Relaxed structures from a DFT study of these cases:
- bis(ethylcyclopentadienyl)ruthenium adsorbed on a full inhibitor layer of ethanol (bound by EtOH + OH* → C2H5O* + H2O; 5.6 per nm²) on Cu2O(100) with 5.6 bridging OH per nm² (a model of copper's native oxide)
- the reaction [C2H5O]* + Ru(EtCp)2 → EtCp* + [C2H5O]Ru(EtCp) (Ru(EtCp)2 = bis(ethylcyclopentadienyl)ruthenium) at a full inhibitor layer of ethanol (bound by EtOH + OH* → C2H5O* + H2O; 5.6 per nm²) on Cu2O(100) with 5.6 bridging OH per nm² (a model of copper's native oxide)
- bis(ethylcyclopentadienyl)ruthenium adsorbed on a full inhibitor layer of ethanol (bound by EtOH + OH* → C2H5O* + H2O; 5.6 per nm²), less one molecule per cell, on Cu2O(100) with 5.6 bridging OH per nm² (a model of copper's native oxide)
- the reaction Ru(EtCp)2 → C14H17Ru* + H* (by C-H scission, and then H2O leaves to the gas; Ru(EtCp)2 = bis(ethylcyclopentadienyl)ruthenium) at a full inhibitor layer of ethanol (bound by EtOH + OH* → C2H5O* + H2O; 5.6 per nm²), less one molecule per cell, on Cu2O(100) with 5.6 bridging OH per nm² (a model of copper's native oxide)
- the reaction [C2H5O]* + Ru(EtCp)2 → EtCp* + [C2H5O]Ru(EtCp) (Ru(EtCp)2 = bis(ethylcyclopentadienyl)ruthenium) at a full inhibitor layer of ethanol (bound by EtOH + OH* → C2H5O* + H2O; 5.6 per nm²), less one molecule per cell, on Cu2O(100) with 5.6 bridging OH per nm² (a model of copper's native oxide)

They can include metastable forms and reference structures, such as a clean host or a free molecule. Learned potentials proposed many of the starting structures, and made any amorphous part.

A slab (C16Cu64H48O40), relaxed in r2SCAN+rVV10 with the first 56 atoms held:
168
Lattice="11.9648 0 0 0 11.9648 0 0 0 25" pbc="T T F"
H 2.984 0.804 6.008
H 8.967 0.816 6.012
H 5.975 3.802 6.002
H 11.955 3.81 6.005
H 2.991 6.791 6.003
H 8.97 6.787 6
H 5.982 9.79 6.003
H 11.963 9.783 6.015
O 5.976 2.989 6.521
O 11.957 2.994 6.521
O 2.989 5.976 6.522
O 8.971 5.975 6.521
O 5.98 8.975 6.521
O 11.962 8.967 6.53
O 2.984 11.954 6.526
O 8.966 11.963 6.525
Cu 1.565 0.014 7.71
Cu 4.402 0.014 7.711
Cu 7.549 0.019 7.712
Cu 10.384 0.017 7.71
Cu 1.411 3.013 7.706
Cu 4.558 3.011 7.706
Cu 7.394 3.013 7.707
Cu 10.54 3.014 7.707
Cu 1.57 6.001 7.707
Cu 4.406 5.999 7.708
Cu 7.552 5.999 7.706
Cu 10.388 6.001 7.708
Cu 1.416 8.988 7.714
Cu 4.563 8.997 7.707
Cu 7.397 8.995 7.708
Cu 10.542 8.988 7.713
O 5.975 0.001 8.656
O 2.984 2.989 8.651
O 8.967 2.991 8.653
O 5.98 5.982 8.652
O 11.962 5.983 8.652
O 2.992 8.972 8.655
O 8.968 8.971 8.656
O 11.957 11.963 8.655
Cu 2.983 1.487 9.713
Cu 5.978 1.505 9.71
Cu 8.969 1.488 9.714
Cu 11.959 1.503 9.708
Cu 2.985 4.491 9.708
Cu 5.98 4.481 9.716
Cu 8.97 4.493 9.71
Cu 11.96 4.482 9.714
Cu 2.989 7.469 9.715
Cu 5.978 7.486 9.708
Cu 8.969 7.469 9.718
Cu 11.961 7.485 9.71
Cu 2.986 10.476 9.71
Cu 5.977 10.463 9.717
Cu 8.969 10.476 9.71
Cu 11.958 10.46 9.715
O 5.992 2.991 10.795
O 11.93 2.99 10.791
O 2.978 5.977 10.787
O 8.968 5.975 10.79
O 0.013 8.97 10.787
O 5.969 8.972 10.786
O 2.992 11.963 10.791
O 8.956 11.962 10.79
Cu 1.501 -0.001 11.865
Cu 4.468 0.008 11.89
Cu 7.475 0.008 11.879
Cu 1.456 2.991 11.868
Cu 4.491 2.999 11.857
Cu 7.459 2.963 11.909
Cu 10.453 2.964 11.89
Cu 1.494 5.975 11.87
Cu 4.46 5.999 11.873
Cu 7.479 5.983 11.864
Cu 10.448 5.966 11.879
Cu 1.486 8.977 11.884
Cu 4.497 8.983 11.88
Cu 7.462 8.958 11.852
Cu 10.487 8.953 11.854
Cu 10.442 11.951 11.874
O 5.976 0.032 12.943
O 2.978 3.002 12.901
O 5.974 6.026 12.913
O 11.957 5.975 12.925
O 8.976 8.93 12.888
O 2.996 8.988 12.931
O 11.958 11.955 12.913
O 8.964 2.925 12.972
Cu 2.966 1.419 13.836
Cu 5.93 4.428 13.814
Cu 11.931 4.381 13.838
Cu 2.957 7.399 13.843
Cu 8.949 7.352 13.831
Cu 11.934 10.363 13.832
Cu 8.944 10.536 13.786
Cu 9.004 1.367 13.949
Cu 5.947 1.605 13.895
Cu 11.948 1.556 13.875
Cu 8.962 4.521 13.884
Cu 2.997 4.578 13.853
Cu 6.061 7.587 13.883
Cu 11.958 7.555 13.868
Cu 6.06 10.413 13.87
Cu 2.979 10.567 13.867
O 5.811 3.048 15.045
O 2.903 5.993 15.046
O 8.88 5.956 15.05
O 2.891 0.017 15.051
O 11.876 2.98 15.052
O 6.043 9.005 15.073
O 11.851 8.97 15.055
O 8.901 11.87 15.077
H 4.868 0.178 15.686
H 1.899 3.135 15.662
H 4.881 6.128 15.692
H 10.856 6.099 15.696
H 1.855 9.149 15.712
H 8.025 9.069 15.729
H 10.847 0.03 15.824
H 7.743 3.066 15.829
C 3.855 0.092 16.108
C 0.888 3.082 16.096
C 9.838 6.04 16.111
C 3.861 6.096 16.106
C 0.837 9.067 16.121
C 7 9.064 16.137
C 9.844 11.675 16.141
C 6.702 3.194 16.159
H 9.905 10.601 16.357
H 1.013 0.98 16.53
H 9.956 3.931 16.51
H 6.607 4.221 16.531
H 1.001 6.958 16.515
H 4.027 9.942 16.47
H 0.713 4.03 16.619
H 3.915 3.999 16.555
H 7.017 6.956 16.559
H 9.655 6.979 16.647
H 3.693 7.053 16.616
H 3.66 1.016 16.665
H 0.633 9.999 16.663
H 6.858 10.017 16.661
H 6.502 1.183 16.889
C 9.737 4.858 17.048
C 3.785 10.856 17.022
C 0.797 1.917 17.052
C 3.733 4.943 17.074
C 0.757 7.879 17.053
C 6.829 7.897 17.083
H 9.33 1.537 17.155
C 6.373 2.204 17.251
C 9.406 0.469 17.371
H 11.767 1.863 17.496
H 8.739 4.791 17.487
H 2.739 4.92 17.524
H 11.724 7.788 17.486
H 5.819 7.881 17.497
H 2.791 10.758 17.463
H 5.345 2.332 17.594
H 8.431 0.115 17.711
H 4.512 10.966 17.831
H 1.529 2.037 17.856
H 4.473 5.042 17.874
H 10.464 4.963 17.858
H 1.476 7.999 17.868
H 7.54 7.977 17.91
H 7.043 2.35 18.102
H 10.125 0.327 18.181

A slab (C28Cu64H62O40Ru), relaxed in r2SCAN+rVV10 with the first 56 atoms held:
195
Lattice="11.9648 0 0 0 11.9648 0 0 0 30" pbc="T T F"
H 2.984 0.804 6.008
H 8.967 0.816 6.012
H 5.975 3.802 6.002
H 11.955 3.81 6.005
H 2.991 6.791 6.003
H 8.97 6.787 6
H 5.982 9.79 6.003
H 11.963 9.783 6.015
O 5.976 2.989 6.521
O 11.957 2.994 6.521
O 2.989 5.976 6.522
O 8.971 5.975 6.521
O 5.98 8.975 6.521
O 11.962 8.967 6.53
O 2.984 11.954 6.526
O 8.966 11.963 6.525
Cu 1.565 0.014 7.71
Cu 4.402 0.014 7.711
Cu 7.549 0.019 7.712
Cu 10.384 0.017 7.71
Cu 1.411 3.013 7.706
Cu 4.558 3.011 7.706
Cu 7.394 3.013 7.707
Cu 10.54 3.014 7.707
Cu 1.57 6.001 7.707
Cu 4.406 5.999 7.709
Cu 7.552 5.999 7.706
Cu 10.388 6.001 7.708
Cu 1.416 8.988 7.714
Cu 4.563 8.997 7.707
Cu 7.397 8.995 7.708
Cu 10.542 8.988 7.713
O 5.975 0.001 8.656
O 2.984 2.989 8.651
O 8.967 2.991 8.653
O 5.98 5.982 8.652
O 11.962 5.983 8.652
O 2.992 8.972 8.655
O 8.968 8.971 8.656
O 11.957 11.963 8.655
Cu 2.983 1.487 9.713
Cu 5.978 1.505 9.71
Cu 8.969 1.488 9.714
Cu 11.959 1.503 9.708
Cu 2.985 4.491 9.708
Cu 5.98 4.481 9.716
Cu 8.97 4.493 9.71
Cu 11.96 4.482 9.714
Cu 2.989 7.469 9.715
Cu 5.978 7.486 9.708
Cu 8.969 7.469 9.718
Cu 11.961 7.485 9.71
Cu 2.986 10.476 9.71
Cu 5.977 10.463 9.717
Cu 8.969 10.476 9.71
Cu 11.958 10.46 9.715
O 8.937 -0.001 10.791
O 5.936 2.989 10.791
O 11.959 2.991 10.789
O 2.965 5.977 10.786
O 8.981 5.978 10.789
O 0.026 8.968 10.792
O 5.994 8.97 10.789
O 3.013 11.963 10.79
Cu 10.45 2.984 11.846
Cu 1.511 11.955 11.844
Cu 10.44 11.957 11.85
Cu 1.465 2.983 11.898
Cu 4.452 2.975 11.877
Cu 7.416 2.981 11.88
Cu 1.494 5.982 11.886
Cu 4.449 5.981 11.866
Cu 7.482 5.962 11.852
Cu 10.46 5.987 11.882
Cu 1.504 8.983 11.89
Cu 4.52 8.977 11.882
Cu 7.487 8.992 11.863
Cu 10.497 8.988 11.859
Cu 4.477 11.948 11.903
Cu 7.472 11.962 11.903
O 8.939 2.975 12.9
O 5.969 5.951 12.891
O 11.962 5.995 12.946
O 3.02 9.006 12.936
O 8.996 9.03 12.912
O -0.001 11.943 12.879
O 2.967 2.976 12.961
O 5.973 11.937 12.97
Cu 11.866 1.599 13.753
Cu 5.849 4.369 13.82
Cu 2.962 7.409 13.841
Cu 8.979 7.393 13.763
Cu 6.098 7.522 13.834
Cu 11.912 10.369 13.835
Cu 2.921 1.4 13.907
Cu 9.026 1.415 13.866
Cu 5.886 1.542 13.911
Cu 11.865 4.417 13.877
Cu 8.99 4.546 13.851
Cu 3 4.573 13.88
Cu 11.93 7.576 13.883
Cu 6.111 10.362 13.897
Cu 2.903 10.57 13.893
Cu 9.078 10.595 13.888
O 11.749 2.966 15.01
O 2.905 6.008 15.049
O 8.865 5.997 14.985
O 6.164 8.918 15.043
O 9.043 0.035 15.103
O 5.761 2.986 15.055
O 11.833 8.989 15.079
O 2.664 11.961 15.085
H 8.177 8.725 15.559
H 11.039 0.114 15.712
H 1.727 3.25 15.722
H 7.727 3.262 15.683
H 4.883 6.145 15.696
H 1.859 9.056 15.663
H 10.767 5.955 15.829
H 3.285 11.94 15.828
C 7.194 8.882 16.036
C 10.022 0.135 16.142
C 0.762 2.837 16.055
C 6.724 3.109 16.108
C 3.864 6.105 16.11
C 9.719 6.114 16.125
C 0.853 9.053 16.113
H 0.919 1.772 16.239
H 7.062 1.013 16.445
H 3.96 4.005 16.549
H 9.647 7.143 16.497
H 7.233 9.858 16.523
H 5.404 11.28 16.502
H 9.902 1.112 16.626
H 6.95 6.815 16.551
H 0.909 6.949 16.557
H 3.695 7.054 16.632
H 0.739 10.01 16.638
H 6.473 4.012 16.678
H 10.021 10.012 16.658
H 9.45 4.108 16.845
H 3.49 9.43 16.763
C 6.721 1.892 17.003
C 6.926 7.79 17.044
H 0.145 4.594 17.131
C 3.736 4.943 17.066
C 0.728 7.895 17.076
C 9.867 10.979 17.145
C 9.322 5.132 17.202
H 3.07 1.934 17.314
C 0.301 3.529 17.314
H 5.723 1.696 17.402
C 5.131 10.783 17.423
H 1.128 0.072 17.537
H 2.727 4.893 17.477
H 8.282 5.278 17.494
H 5.954 7.934 17.514
H 11.7 7.87 17.53
C 4.115 9.794 17.563
H 8.872 10.997 17.595
H 11.33 3.094 17.668
H 7.406 2.047 17.843
H 7.694 7.801 17.823
H 4.443 5.057 17.893
H 1.47 7.995 17.874
H 10.607 11.087 17.942
H 1.046 3.415 18.103
H 9.953 5.264 18.085
C 2.792 1.409 18.216
C 1.758 0.429 18.339
C 5.763 10.949 18.694
C 4.112 9.357 18.922
Ru 3.659 11.489 18.85
H 6.575 11.627 18.907
H 3.468 8.599 19.346
C 3.378 1.586 19.506
H 0.434 10.28 19.458
C 5.135 10.067 19.632
H 4.18 2.267 19.748
C 1.7 11.956 19.701
C 0.711 10.979 20.254
C 2.708 0.715 20.419
H 11.757 11.519 20.517
H 6.2 9 21.122
C 5.516 9.856 21.063
H 2.12 9.661 21.223
H 7.119 11.311 21.235
H 2.917 0.628 21.474
C 1.207 10.207 21.468
H 4.621 9.568 21.624
H 5.519 11.943 21.625
C 6.168 11.069 21.712
H 0.457 9.492 21.81
H 1.43 10.875 22.302
H 6.366 10.888 22.769

A slab (C28Cu64H62O40Ru), relaxed in r2SCAN+rVV10 with the first 56 atoms held:
195
Lattice="11.9648 0 0 0 11.9648 0 0 0 30" pbc="T T F"
H 2.984 0.804 6.008
H 8.967 0.816 6.012
H 5.975 3.802 6.002
H 11.955 3.81 6.005
H 2.991 6.791 6.003
H 8.97 6.787 6
H 5.982 9.79 6.003
H 11.963 9.783 6.015
O 5.976 2.989 6.521
O 11.957 2.994 6.521
O 2.989 5.976 6.522
O 8.971 5.975 6.521
O 5.98 8.975 6.521
O 11.962 8.967 6.53
O 2.984 11.954 6.526
O 8.966 11.963 6.525
Cu 1.565 0.014 7.71
Cu 4.402 0.014 7.711
Cu 7.549 0.019 7.712
Cu 10.384 0.017 7.71
Cu 1.411 3.013 7.706
Cu 4.558 3.011 7.706
Cu 7.394 3.013 7.707
Cu 10.54 3.014 7.707
Cu 1.57 6.001 7.707
Cu 4.406 5.999 7.709
Cu 7.552 5.999 7.706
Cu 10.388 6.001 7.708
Cu 1.416 8.988 7.714
Cu 4.563 8.997 7.707
Cu 7.397 8.995 7.708
Cu 10.542 8.988 7.713
O 5.975 0.001 8.656
O 2.984 2.989 8.651
O 8.967 2.991 8.653
O 5.98 5.982 8.652
O 11.962 5.983 8.652
O 2.992 8.972 8.655
O 8.968 8.971 8.656
O 11.957 11.963 8.655
Cu 2.983 1.487 9.713
Cu 5.978 1.505 9.71
Cu 8.969 1.488 9.714
Cu 11.959 1.503 9.708
Cu 2.985 4.491 9.708
Cu 5.98 4.481 9.716
Cu 8.97 4.493 9.71
Cu 11.96 4.482 9.714
Cu 2.989 7.469 9.715
Cu 5.978 7.486 9.708
Cu 8.969 7.469 9.718
Cu 11.961 7.485 9.71
Cu 2.986 10.476 9.71
Cu 5.977 10.463 9.717
Cu 8.969 10.476 9.71
Cu 11.958 10.46 9.715
O 8.956 0 10.788
O 5.971 2.99 10.791
O 11.948 2.99 10.791
O 2.95 5.978 10.793
O 9 5.978 10.794
O 5.984 8.969 10.79
O 11.959 8.967 10.791
O 3.012 11.963 10.783
Cu 1.515 -0.001 11.84
Cu 7.494 5.984 11.847
Cu 10.449 0.006 11.856
Cu 1.464 3.001 11.884
Cu 4.474 3.003 11.859
Cu 7.445 2.983 11.889
Cu 10.463 2.987 11.879
Cu 1.48 5.956 11.902
Cu 4.445 5.99 11.866
Cu 10.461 5.959 11.916
Cu 1.475 8.966 11.88
Cu 4.499 8.958 11.873
Cu 7.465 8.994 11.881
Cu 10.472 8.982 11.866
Cu 4.495 11.943 11.867
Cu 7.49 11.951 11.893
O 2.979 3.027 12.926
O 8.956 2.987 12.934
O 5.977 5.993 12.883
O 2.989 8.968 12.92
O 8.976 9.034 12.928
O 5.986 11.918 12.94
O 0.009 11.963 12.878
O 11.958 5.925 12.988
Cu 2.996 1.433 13.841
Cu 5.865 1.552 13.83
Cu 11.943 1.588 13.803
Cu 5.926 4.417 13.825
Cu 8.93 7.411 13.795
Cu 11.908 10.38 13.808
Cu 9.039 1.424 13.893
Cu 2.997 4.59 13.897
Cu 8.924 4.559 13.881
Cu 2.941 7.388 13.853
Cu -0.001 7.529 13.886
Cu 6.027 7.554 13.853
Cu 5.971 10.347 13.884
Cu 2.989 10.549 13.852
Cu 9.079 10.6 13.897
Cu -0.001 4.364 13.958
O 2.874 0.012 15.017
O 5.768 2.991 14.989
O 8.799 6.016 15.01
O 11.846 8.984 15.024
O 9.036 0.035 15.115
O 11.883 2.912 15.101
O 2.909 6.006 15.087
O 5.978 8.938 15.086
H 3.61 0.004 15.644
H 7.998 8.891 15.611
H 4.904 6.14 15.682
H 1.827 9.232 15.741
H 11.021 0.077 15.764
H 7.689 2.947 15.794
H 1.872 3.091 15.818
H 10.717 6.008 15.828
C 6.638 2.936 16.123
C 3.894 6.122 16.121
C 9.668 6.121 16.142
C 7.007 8.991 16.082
C 0.797 9.107 16.116
C 9.996 0.1 16.173
C 0.882 2.747 16.152
H 6.588 0.797 16.361
H 0.976 1.676 16.37
H 1.009 7.002 16.502
H 6.976 9.985 16.54
H 3.96 4.029 16.607
H 6.9 6.924 16.646
H 3.745 7.09 16.618
H 9.563 7.133 16.553
H 9.951 9.965 16.637
H 9.876 1.067 16.679
H 6.472 3.843 16.717
H 0.537 10.025 16.657
H 9.465 4.08 16.78
H 4.559 9.827 16.825
C 6.357 1.697 16.941
C 0.731 7.914 17.039
C 3.78 4.984 17.108
C 6.815 7.906 17.118
C 9.802 10.922 17.145
H 5.307 1.659 17.242
H 0.347 4.57 17.164
C 9.317 5.085 17.183
C 0.443 3.503 17.383
H 8.276 5.189 17.494
H 11.692 7.795 17.454
H 2.229 10.991 17.481
H 2.787 4.966 17.56
H 5.84 7.994 17.602
H 8.795 10.947 17.568
H 11.444 3.133 17.737
C 4.397 10.489 17.666
H 6.972 1.682 17.845
H 4.522 5.101 17.904
H 7.588 7.984 17.888
H 1.435 8.064 17.86
H 10.523 10.995 17.964
C 3.156 11.105 18.018
H 9.957 5.198 18.061
H 1.174 3.378 18.186
H 0.677 0.562 18.45
H 6.415 10.626 18.638
C 5.375 10.914 18.619
H 3.144 7.055 18.976
C 3.356 11.92 19.177
C 0.899 0.447 19.513
H 2.51 1.873 19.482
C 4.734 11.793 19.546
Ru 3.817 9.831 19.671
C 2.338 0.843 19.822
C 3.291 7.712 19.819
H 0.722 11.366 19.778
H 0.194 1.069 20.066
H 5.481 7.504 20.239
H 1.241 8.534 20.201
H 5.209 0.324 20.38
C 4.528 7.942 20.493
C 2.287 8.494 20.468
H 2.5 0.854 20.903
C 4.284 8.861 21.559
C 2.893 9.209 21.551
H 1.38 10.621 22.008
H 5.025 9.236 22.248
C 2.181 10.089 22.531
H 3.658 11.671 22.515
C 3.092 11.082 23.24
H 1.685 9.457 23.278
H 3.81 10.572 23.884
H 2.514 11.765 23.864

A slab (C28Cu64H62O40Ru), relaxed in r2SCAN+rVV10 with the first 56 atoms held:
195
Lattice="11.9648 0 0 0 11.9648 0 0 0 30" pbc="T T F"
H 2.984 0.804 6.008
H 8.967 0.816 6.012
H 5.975 3.802 6.002
H 11.955 3.81 6.005
H 2.991 6.791 6.003
H 8.97 6.787 6
H 5.982 9.79 6.003
H 11.963 9.783 6.015
O 5.976 2.989 6.521
O 11.957 2.994 6.521
O 2.989 5.976 6.522
O 8.971 5.975 6.521
O 5.98 8.975 6.521
O 11.962 8.967 6.53
O 2.984 11.954 6.526
O 8.966 11.963 6.525
Cu 1.565 0.014 7.71
Cu 4.402 0.014 7.711
Cu 7.549 0.019 7.712
Cu 10.384 0.017 7.71
Cu 1.411 3.013 7.706
Cu 4.558 3.011 7.706
Cu 7.394 3.013 7.707
Cu 10.54 3.014 7.707
Cu 1.57 6.001 7.707
Cu 4.406 5.999 7.709
Cu 7.552 5.999 7.706
Cu 10.388 6.001 7.708
Cu 1.416 8.988 7.714
Cu 4.563 8.997 7.707
Cu 7.397 8.995 7.708
Cu 10.542 8.988 7.713
O 5.975 0.001 8.656
O 2.984 2.989 8.651
O 8.967 2.991 8.653
O 5.98 5.982 8.652
O 11.962 5.983 8.652
O 2.992 8.972 8.655
O 8.968 8.971 8.656
O 11.957 11.963 8.655
Cu 2.983 1.487 9.713
Cu 5.978 1.505 9.71
Cu 8.969 1.488 9.714
Cu 11.959 1.503 9.708
Cu 2.985 4.491 9.708
Cu 5.98 4.481 9.716
Cu 8.97 4.493 9.71
Cu 11.96 4.482 9.714
Cu 2.989 7.469 9.715
Cu 5.978 7.486 9.708
Cu 8.969 7.469 9.718
Cu 11.961 7.485 9.71
Cu 2.986 10.476 9.71
Cu 5.977 10.463 9.717
Cu 8.969 10.476 9.71
Cu 11.958 10.46 9.715
O 8.964 -0.001 10.792
O 5.939 2.99 10.792
O 11.955 2.991 10.789
O 2.958 5.976 10.787
O 8.978 5.978 10.789
O 0.012 8.969 10.791
O 5.996 8.97 10.788
O 3.009 11.963 10.789
Cu 10.448 2.985 11.849
Cu 7.478 5.968 11.85
Cu 1.46 2.975 11.899
Cu 4.449 2.972 11.874
Cu 7.419 2.977 11.883
Cu 1.484 5.976 11.884
Cu 4.446 5.979 11.862
Cu 10.452 5.991 11.889
Cu 1.496 8.977 11.876
Cu 4.514 8.967 11.871
Cu 7.479 8.993 11.875
Cu 10.495 8.985 11.873
Cu 4.489 11.947 11.88
Cu 10.46 11.946 11.863
Cu 1.518 11.953 11.858
Cu 7.495 11.957 11.896
O 8.941 2.972 12.908
O 5.966 5.967 12.89
O 11.954 6.001 12.949
O 3.01 8.983 12.919
O 8.99 9.025 12.92
O 0.014 11.935 12.903
O 5.989 11.933 12.946
O 2.962 2.959 12.96
Cu 11.862 1.597 13.76
Cu 5.848 4.381 13.812
Cu 8.965 4.552 13.846
Cu 2.956 7.388 13.829
Cu 8.932 7.398 13.777
Cu 6.007 7.545 13.833
Cu 3.006 1.38 13.904
Cu 9.057 1.413 13.875
Cu 5.873 1.545 13.877
Cu 11.87 4.425 13.883
Cu 3.003 4.551 13.885
Cu 0.059 7.574 13.897
Cu 0.056 10.377 13.881
Cu 5.983 10.36 13.887
Cu 2.985 10.541 13.89
Cu 9.091 10.588 13.887
O 5.757 2.985 15.032
O 11.753 2.971 15.01
O 2.906 5.992 15.045
O 8.818 5.999 14.987
O 9.066 0.024 15.1
O 5.987 8.933 15.061
O 0.019 8.983 15.098
O 2.854 11.934 15.097
H 7.735 3.232 15.633
H 8.015 8.87 15.554
H 11.052 0.087 15.74
H 1.736 3.225 15.725
H 4.879 6.153 15.696
H 10.729 5.967 15.812
H 1.979 9.033 15.82
H 3.564 11.901 15.752
C 7.03 8.938 16.045
C 0.765 2.825 16.055
C 6.738 3.075 16.072
C 3.859 6.113 16.108
C 9.684 6.121 16.119
C 10.029 0.074 16.156
H 0.905 1.758 16.236
C 0.941 8.988 16.191
H 7.02 0.961 16.329
H 6.961 6.845 16.5
H 0.947 6.857 16.462
H 9.609 7.151 16.491
H 10.026 9.923 16.535
H 3.964 4.022 16.579
H 3.681 7.073 16.611
H 7.001 9.903 16.559
H 9.89 1.02 16.696
H 6.505 3.964 16.67
H 9.425 4.115 16.841
H 0.771 9.901 16.775
C 6.746 1.835 16.932
H 4.436 9.842 16.944
C 0.749 7.758 17.05
C 6.863 7.799 17.022
H 3.423 1.759 17.087
C 3.738 4.966 17.082
C 9.87 10.856 17.084
H 0.188 4.586 17.151
C 9.305 5.138 17.202
C 0.314 3.514 17.319
H 1.387 0.023 17.391
H 5.77 1.659 17.389
H 11.694 7.715 17.44
H 2.732 4.914 17.5
H 8.27 5.286 17.513
H 5.891 7.846 17.514
H 8.874 10.843 17.533
H 7.485 1.94 17.732
H 11.327 3.102 17.66
H 7.638 7.853 17.792
H 4.448 5.097 17.905
H 1.44 7.766 17.895
H 10.608 10.906 17.889
C 3.013 1.42 18.027
C 4.578 10.025 18.001
H 6.355 11.384 18.047
H 1.053 3.366 18.109
H 9.952 5.269 18.072
C 1.916 0.52 18.191
C 5.612 10.82 18.587
H 2.962 8.806 18.962
C 3.812 9.461 19.067
Ru 3.664 11.631 19.142
C 3.433 1.837 19.327
H 10.916 0.845 19.355
H 4.232 2.531 19.542
C 1.65 0.372 19.589
H 0.322 10.685 19.563
H 7.829 0.362 19.686
C 5.489 10.761 20.011
H 6.473 1.389 20.155
C 0.524 11.56 20.189
C 11.221 0.444 20.325
C 2.594 1.194 20.286
C 4.368 9.919 20.299
C 7.166 0.626 20.513
H 10.393 11.819 20.723
H 11.391 1.291 20.992
C 6.407 11.372 21.022
H 0.823 11.179 21.17
H 7.784 1.059 21.302
H 4.014 9.666 21.288
H 7.126 10.609 21.345
H 2.653 1.305 21.359
H 5.826 11.636 21.91

A slab (C14Cu64H44O40), relaxed in r2SCAN+rVV10 with the first 56 atoms held:
162
Lattice="11.9648 0 0 0 11.9648 0 0 0 25" pbc="T T F"
H 2.984 0.804 6.008
H 8.967 0.816 6.012
H 5.975 3.802 6.002
H 11.955 3.81 6.005
H 2.991 6.791 6.003
H 8.97 6.787 6
H 5.982 9.79 6.003
H 11.963 9.783 6.015
O 5.976 2.989 6.521
O 11.957 2.994 6.521
O 2.989 5.976 6.522
O 8.971 5.975 6.521
O 5.98 8.975 6.521
O 11.962 8.967 6.53
O 2.984 11.954 6.526
O 8.966 11.963 6.525
Cu 1.565 0.014 7.71
Cu 4.402 0.014 7.711
Cu 7.549 0.019 7.712
Cu 10.384 0.017 7.71
Cu 1.411 3.013 7.706
Cu 4.558 3.011 7.706
Cu 7.394 3.013 7.707
Cu 10.54 3.014 7.707
Cu 1.57 6.001 7.707
Cu 4.406 5.999 7.708
Cu 7.552 5.999 7.706
Cu 10.388 6.001 7.708
Cu 1.416 8.988 7.714
Cu 4.563 8.997 7.707
Cu 7.397 8.995 7.708
Cu 10.542 8.988 7.713
O 5.975 0.001 8.656
O 2.984 2.989 8.651
O 8.967 2.991 8.653
O 5.98 5.982 8.652
O 11.962 5.983 8.652
O 2.992 8.972 8.655
O 8.968 8.971 8.656
O 11.957 11.963 8.655
Cu 2.983 1.487 9.713
Cu 5.978 1.505 9.71
Cu 8.969 1.488 9.714
Cu 11.959 1.503 9.708
Cu 2.985 4.491 9.708
Cu 5.98 4.481 9.716
Cu 8.97 4.493 9.71
Cu 11.96 4.482 9.714
Cu 2.989 7.469 9.715
Cu 5.978 7.486 9.708
Cu 8.969 7.469 9.718
Cu 11.961 7.485 9.71
Cu 2.986 10.476 9.71
Cu 5.977 10.463 9.717
Cu 8.969 10.476 9.71
Cu 11.958 10.46 9.715
O 3.036 -0.001 10.783
O 5.952 2.99 10.793
O 11.935 2.991 10.79
O 3.002 5.977 10.792
O 8.942 5.977 10.796
O 5.986 8.968 10.786
O 11.945 8.969 10.792
O 8.983 11.963 10.788
Cu 1.542 11.962 11.843
Cu 10.495 11.952 11.829
Cu 1.455 2.998 11.881
Cu 4.468 2.998 11.88
Cu 7.423 2.975 11.89
Cu 10.436 2.994 11.862
Cu 1.497 5.997 11.851
Cu 4.469 5.963 11.908
Cu 7.467 5.955 11.897
Cu 10.433 6.002 11.877
Cu 1.478 8.99 11.861
Cu 4.501 8.967 11.861
Cu 7.45 8.965 11.892
Cu 10.463 8.955 11.88
Cu 4.524 11.946 11.861
Cu 7.523 11.94 11.897
O 2.964 3.015 12.935
O 8.933 2.976 12.931
O 11.956 6.037 12.906
O 2.996 9.006 12.901
O 8.955 8.964 12.937
O 0.036 11.947 12.878
O 6.015 11.913 12.938
O 5.973 5.935 12.971
Cu 5.873 1.548 13.828
Cu 11.917 1.574 13.794
Cu 11.935 4.442 13.82
Cu 2.909 7.408 13.804
Cu 8.953 7.374 13.85
Cu 3.028 10.584 13.845
Cu 3.011 1.435 13.871
Cu 9.165 1.413 13.863
Cu 5.922 4.37 13.933
Cu 8.996 4.547 13.88
Cu 2.912 4.586 13.89
Cu 5.953 7.528 13.89
Cu 0.095 7.598 13.881
Cu 5.89 10.348 13.888
Cu 0.052 10.391 13.855
Cu 9.224 10.523 13.862
O 11.803 3.003 14.97
O 2.758 6.031 15.036
O 9.513 11.958 14.989
O 2.983 0.018 15.064
O 5.8 2.919 15.075
O 8.939 5.971 15.057
O 5.836 8.939 15.089
O 0.053 9.008 15.084
H 3.804 0.019 15.572
H 10.932 6.067 15.662
H 2.038 9.005 15.732
H 7.802 9.162 15.738
H 1.756 2.963 15.781
H 7.758 2.99 15.799
H 4.673 5.994 15.857
C 6.74 2.756 16.146
C 0.704 2.954 16.106
C 9.92 6.063 16.096
C 1.016 9.089 16.138
C 3.63 6.152 16.166
C 6.793 9.005 16.152
H 0.627 0.819 16.335
H 7.936 11.676 16.312
C 9.011 11.903 16.322
H 6.733 1.701 16.444
H 7.052 6.884 16.388
H 3.557 7.181 16.538
H 9.935 3.966 16.564
H 9.784 7.028 16.6
H 9.734 9.894 16.62
H 0.938 10.083 16.595
H 0.537 3.862 16.696
H 0.866 7.023 16.691
H 9.131 0.93 16.775
H 6.549 9.881 16.766
C 0.425 1.717 16.929
H 3.356 4.146 16.882
H 6.355 4.676 17.041
C 6.777 7.751 16.996
C 9.778 4.922 17.075
C 9.77 10.865 17.121
C 3.246 5.169 17.246
C 0.772 8.005 17.161
H 10.82 11.149 17.213
H 11.347 1.699 17.253
C 6.364 3.621 17.324
H 5.79 7.588 17.431
H 8.785 4.927 17.525
H 2.212 5.322 17.558
H 11.736 8.098 17.59
H 5.375 3.351 17.692
H 1.068 1.692 17.812
H 7.503 7.84 17.809
H 10.521 5.013 17.871
H 1.504 8.072 17.97
H 7.083 3.486 18.136
H 3.894 5.295 18.117
H 9.344 10.763 18.123
